Relaxed structures: Sn(100) on C-ended WC(0001) (tungsten carbide structure)

The metal film is strained to fit the substrate, and the learned potential PET-MAD placed it. DFT then relaxed the substrate's upper half and the film's two nearest planes, with the rest of the film rigid.

The strained film alone (40 Sn atoms), relaxed in r2SCAN+rVV10:
40
Lattice="-5.8134 0 0 0 -15.1036 0 0 0 28.9671" pbc="T T F"
Sn -2.912 -1.522 13.638
Sn -0.003 -7.061 13.721
Sn -2.909 -10.745 14.334
Sn -2.909 -4.571 14.417
Sn -0.007 -4.037 14.419
Sn -0.006 -1.022 14.515
Sn -2.911 -13.78 14.585
Sn -0.003 -12.972 14.561
Sn -0.003 -9.921 14.616
Sn -2.91 -7.588 14.584
Sn -0.003 -6.369 16.687
Sn -2.911 -2.158 16.651
Sn -2.911 -11.262 17.269
Sn -0.004 -12.344 17.433
Sn -2.91 -5.159 17.386
Sn -0.004 -3.367 17.379
Sn -0.005 -0.299 17.402
Sn -2.911 -14.317 17.479
Sn -0.004 -9.31 17.492
Sn -2.91 -8.236 17.455
Sn -2.911 -13.698 20.395
Sn -0.004 -12.943 20.395
Sn -2.911 -10.678 20.395
Sn -0.004 -9.922 20.395
Sn -2.911 -7.657 20.395
Sn -0.004 -6.902 20.395
Sn -2.911 -4.636 20.395
Sn -0.004 -3.881 20.395
Sn -2.911 -1.615 20.395
Sn -0.004 -0.86 20.395
Sn -2.911 -14.453 23.328
Sn -0.005 -12.188 23.328
Sn -2.911 -11.433 23.328
Sn -0.005 -9.167 23.328
Sn -2.911 -8.412 23.328
Sn -0.005 -6.147 23.328
Sn -2.911 -5.391 23.328
Sn -0.005 -3.126 23.328
Sn -2.911 -2.371 23.328
Sn -0.005 -0.105 23.328

The substrate's slab alone (36 C and 36 W atoms), relaxed in r2SCAN+rVV10:
72
Lattice="-5.8134 0 0 0 -15.1036 0 0 0 28.9671" pbc="T T F"
W -4.36 -12.587 5.5
W -1.453 -12.587 5.5
W -2.907 -10.07 5.5
W 0 -10.07 5.5
W -4.36 -7.552 5.5
W -1.453 -7.552 5.5
W -2.907 -5.035 5.5
W 0 -5.035 5.5
W -4.36 -2.518 5.5
W -1.454 -2.518 5.5
W -2.907 -0.001 5.5
W 0 -0.001 5.5
C -2.907 -13.426 6.859
C 0 -13.426 6.859
C -4.36 -10.908 6.859
C -1.454 -10.908 6.859
C -2.907 -8.391 6.859
C 0 -8.391 6.859
C -4.36 -5.874 6.859
C -1.453 -5.874 6.859
C -2.907 -3.357 6.859
C 0 -3.357 6.859
C -4.36 -0.839 6.859
C -1.454 -0.839 6.859
W -4.36 -12.586 8.296
W -1.453 -12.586 8.296
W -2.907 -10.069 8.296
W 0 -10.069 8.296
W -4.36 -7.552 8.296
W -1.453 -7.552 8.296
W -2.907 -5.035 8.296
W 0 -5.035 8.296
W -4.36 -2.517 8.296
W -1.453 -2.517 8.296
W -2.907 0 8.296
W 0 0 8.296
C -2.907 -13.426 9.668
C 0 -13.426 9.668
C -4.36 -10.909 9.668
C -1.453 -10.909 9.668
C -2.907 -8.392 9.668
C 0 -8.392 9.668
C -4.36 -5.875 9.668
C -1.453 -5.875 9.668
C -2.907 -3.357 9.668
C 0 -3.357 9.668
C -4.36 -0.84 9.668
C -1.453 -0.84 9.668
W -4.36 -12.586 11.189
W -1.453 -12.586 11.189
W -2.907 -10.069 11.189
W 0 -10.069 11.189
W -4.36 -7.552 11.189
W -1.453 -7.552 11.189
W -2.907 -5.034 11.189
W 0 -5.034 11.189
W -4.36 -2.517 11.189
W -1.454 -2.517 11.189
W -2.907 0 11.189
W 0 0 11.189
C -2.907 -13.421 12.276
C -0.001 -13.421 12.276
C -4.361 -10.904 12.276
C -1.454 -10.904 12.276
C -2.907 -8.386 12.276
C -0.001 -8.386 12.276
C -4.361 -5.869 12.276
C -1.454 -5.869 12.276
C -2.907 -3.352 12.276
C -0.001 -3.352 12.276
C -4.361 -0.835 12.276
C -1.454 -0.835 12.276

The strained film alone (40 Sn atoms), relaxed in r2SCAN+rVV10:
40
Lattice="-5.8134 0 0 0 -15.1036 0 0 0 28.9671" pbc="T T F"
Sn -3.159 -13.106 14.633
Sn -0.252 -12.853 14.619
Sn -3.159 -10.085 14.634
Sn -0.252 -9.833 14.619
Sn -3.159 -7.065 14.633
Sn -0.252 -6.812 14.619
Sn -3.159 -4.044 14.633
Sn -0.252 -3.791 14.619
Sn -3.159 -1.023 14.633
Sn -0.252 -0.77 14.619
Sn -0.251 -14.846 17.445
Sn -3.158 -14.171 17.45
Sn -0.251 -11.825 17.445
Sn -3.158 -11.151 17.45
Sn -0.251 -8.804 17.445
Sn -3.158 -8.13 17.45
Sn -0.251 -5.783 17.445
Sn -3.158 -5.109 17.45
Sn -0.251 -2.763 17.445
Sn -3.158 -2.088 17.45
Sn -3.16 -13.368 20.454
Sn -0.254 -12.613 20.454
Sn -3.16 -10.347 20.454
Sn -0.254 -9.592 20.454
Sn -3.16 -7.326 20.454
Sn -0.254 -6.571 20.454
Sn -3.16 -4.306 20.454
Sn -0.254 -3.55 20.454
Sn -3.16 -1.285 20.454
Sn -0.254 -0.53 20.454
Sn -0.254 -14.878 23.388
Sn -3.16 -14.123 23.388
Sn -0.254 -11.857 23.388
Sn -3.16 -11.102 23.388
Sn -0.254 -8.837 23.388
Sn -3.16 -8.082 23.388
Sn -0.254 -5.816 23.388
Sn -3.16 -5.061 23.388
Sn -0.254 -2.795 23.388
Sn -3.16 -2.04 23.388
